Relaxed structures from a DFT study of atomic Br adsorbed on Si-terminated ZrSi2(021) (axes c < a < b)

They can include metastable forms and reference structures, such as a clean host or a free molecule. Learned potentials proposed many of the starting structures, and made any amorphous part.

A slab (BrSi36Zr18), relaxed in rev-vdW-DF2 with the first 30 atoms held:
55
Lattice="9.9472 0 0 -3.7619 9.2084 0 0 0 22.5" pbc="T T F"
Si 2.498 0.55 6
Si 4.559 3.619 6
Si 6.621 6.689 6
Si 7.399 1.712 6.352
Si -0.487 4.781 6.352
Si 1.575 7.851 6.352
Zr 9.669 0.187 7.045
Zr 1.783 3.256 7.045
Zr 3.845 6.326 7.045
Zr 4.782 1.242 7.301
Zr 6.844 4.311 7.301
Zr -1.041 7.381 7.301
Si -0.833 2.787 7.994
Si 1.229 5.856 7.994
Si 3.291 8.926 7.994
Si 2.007 0.879 8.345
Si 4.068 3.949 8.345
Si 6.13 7.018 8.345
Si 5.917 2.707 9.291
Si -1.969 5.777 9.291
Si 0.093 8.846 9.291
Si 8.756 0.8 9.642
Si 0.871 3.869 9.642
Si 2.932 6.939 9.642
Zr 3.141 2.345 10.335
Zr 5.202 5.414 10.335
Zr -2.683 8.484 10.335
Zr 6.14 0.33 10.591
Zr 8.202 3.4 10.591
Zr 0.316 6.469 10.591
Si 0.503 1.89 11.268
Si 2.58 4.962 11.272
Si 4.629 8.013 11.272
Si -0.392 9.172 11.649
Si 5.415 3.057 11.658
Si -2.482 6.108 11.658
Si 7.25 1.821 12.585
Si -0.645 4.877 12.585
Si 1.424 7.953 12.593
Si 2.288 2.982 12.992
Si 4.346 5.989 13.01
Si -3.596 9.032 12.991
Zr 4.61 1.39 13.627
Zr 6.643 4.447 13.649
Zr -1.243 7.484 13.626
Zr -0.371 2.477 13.871
Zr 1.687 5.554 13.864
Zr 3.744 8.616 13.865
Si 1.955 0.913 14.29
Si 3.911 4.075 14.555
Si 5.954 7.116 14.555
Si 7.036 1.946 14.923
Si -0.839 5.03 14.923
Si 1.216 8.092 14.934
Br 0.867 1.631 16.267

A slab (BrSi36Zr18), relaxed in rev-vdW-DF2 with the first 30 atoms held:
55
Lattice="9.9472 0 0 -3.7619 9.2084 0 0 0 22.5" pbc="T T F"
Si 2.498 0.55 6
Si 4.559 3.619 6
Si 6.621 6.689 6
Si 7.399 1.712 6.352
Si -0.487 4.781 6.352
Si 1.575 7.851 6.352
Zr 9.669 0.187 7.045
Zr 1.783 3.256 7.045
Zr 3.845 6.326 7.045
Zr 4.782 1.242 7.301
Zr 6.844 4.311 7.301
Zr -1.041 7.381 7.301
Si -0.833 2.787 7.994
Si 1.229 5.856 7.994
Si 3.291 8.926 7.994
Si 2.007 0.879 8.345
Si 4.068 3.949 8.345
Si 6.13 7.018 8.345
Si 5.917 2.707 9.291
Si -1.969 5.777 9.291
Si 0.093 8.846 9.291
Si 8.756 0.8 9.642
Si 0.871 3.869 9.642
Si 2.932 6.939 9.642
Zr 3.141 2.345 10.335
Zr 5.202 5.414 10.335
Zr -2.683 8.484 10.335
Zr 6.14 0.33 10.591
Zr 8.202 3.4 10.591
Zr 0.316 6.469 10.591
Si 0.513 1.883 11.286
Si 2.574 4.952 11.286
Si 4.64 8.019 11.273
Si 5.394 3.038 11.645
Si -0.41 9.205 11.645
Si -2.479 6.12 11.671
Si 7.228 1.822 12.591
Si 1.409 7.967 12.591
Si -0.665 4.901 12.673
Si 2.255 2.94 12.968
Si 4.313 6.023 12.995
Si -3.583 9.077 12.995
Zr 4.56 1.391 13.636
Zr 6.55 4.426 13.614
Zr -1.259 7.609 13.614
Zr -0.383 2.486 13.876
Zr 1.677 5.553 13.877
Zr 3.728 8.632 13.865
Si 1.825 0.98 14.477
Si 3.906 4.079 14.477
Si 5.928 7.154 14.556
Si 7.032 1.968 14.928
Si 1.199 8.094 14.928
Si -1.303 5.329 15.041
Br 0.557 4.08 16.066
